Relaxed point defects in Sc3Ti5N8 (R-3m)

Each is one defect in a periodic cell, named by the atoms that it adds and removes. Nearby atoms may have rearranged, and its site needn't be the most stable one. Unless it was free, the lattice is the bulk crystal's, which may come from another functional.

One N vacancy (N47Sc18Ti30), relaxed in r2SCAN:
95
Lattice="3.0515 -8.8089 5.0014 -6.103 -7.0471 -5.0014 6.103 -7.0471 -5.0014" pbc="T T T"
Sc 1.534 -18.489 -7.493
Sc 1.523 -13.201 -7.49
Sc 3.041 -10.573 -7.489
N 1.566 -16.718 -6.217
N -0.003 -14.094 -6.181
N 3.058 -14.137 -6.216
N -1.502 -11.441 -6.205
N 1.499 -11.436 -6.206
N -3.054 -8.808 -6.185
N 0 -8.839 -6.209
N 3.054 -8.809 -6.176
Ti 2.989 -17.663 -4.953
Ti 0.007 -17.609 -5.004
Ti -1.523 -14.953 -4.991
Ti 1.55 -14.991 -5.013
Ti 4.588 -14.898 -4.956
Ti 0.002 -12.321 -5.008
Ti 3.06 -12.342 -5.005
Ti -1.525 -9.691 -4.993
Ti 1.521 -9.7 -5.002
Ti 4.575 -9.681 -4.998
Ti -6.065 -7.052 -4.995
Ti -3.04 -7.047 -5.002
Ti -0.023 -7.046 -4.996
Ti 3.039 -7.046 -4.998
N 3.05 -21.109 -3.794
N 1.554 -18.508 -3.794
N 4.559 -18.506 -3.805
N 3.058 -15.86 -3.832
N 0.001 -15.826 -3.797
N -1.499 -13.224 -3.784
N 1.5 -13.231 -3.797
N 4.596 -13.233 -3.795
N -0.001 -10.571 -3.818
N 6.099 -10.566 -3.823
N -3.052 -10.538 -3.794
N 3.053 -10.536 -3.792
N -4.567 -7.933 -3.798
N -1.557 -7.946 -3.79
N 1.545 -7.943 -3.789
N 4.548 -7.942 -3.797
Ti -3.13 -8.76 -2.6
Sc 0.008 -19.379 -2.504
Ti 3.061 -19.374 -2.51
Sc 1.524 -16.73 -2.495
Sc 4.579 -16.736 -2.516
Ti -0.002 -14.094 -2.475
Sc 3.049 -14.097 -2.492
Ti 6.105 -14.092 -2.527
Sc -1.522 -11.493 -2.538
Sc 4.581 -11.459 -2.507
Sc 1.522 -11.449 -2.501
Sc 0.036 -8.794 -2.537
Ti 3.042 -8.818 -2.481
Sc 6.09 -8.809 -2.491
Sc -1.527 -6.177 -2.496
Sc 1.525 -6.16 -2.491
Sc 4.575 -6.166 -2.506
N -1.5 -14.958 -1.212
N 1.5 -14.961 -1.209
N 4.608 -14.959 -1.206
N 7.604 -14.962 -1.198
N 0.003 -12.355 -1.206
N 6.102 -12.363 -1.204
N -3.047 -12.328 -1.181
N 3.055 -12.332 -1.179
N 1.547 -9.682 -1.207
N 4.551 -9.674 -1.204
N -0.004 -7.052 -1.182
N 3.055 -7.078 -1.206
N -1.498 -4.388 -1.206
N 1.497 -4.384 -1.216
N -0.002 -1.792 -1.208
Ti -1.531 -13.192 -0.001
Ti 1.52 -13.217 -0.006
Ti 4.583 -13.213 0
Ti 7.627 -13.222 -0.014
Ti 3.058 -10.563 -0.008
Ti 1.512 -7.943 -0.008
Ti 0.008 -5.289 0
Ti 3.04 -5.281 0.009
Ti 1.528 -2.663 -0.002
Ti 0.104 -10.633 0.055
N 0.001 -14.093 1.18
N 3.054 -14.065 1.206
N 6.098 -14.096 1.182
N 1.561 -11.471 1.225
N 4.552 -11.471 1.207
N -0.002 -8.787 1.199
N 3.058 -8.808 1.183
N 1.499 -6.178 1.207
Ti 3.032 -12.327 2.489
Sc 1.524 -9.674 2.513
Sc 4.578 -9.695 2.498
Sc 3.042 -7.049 2.502
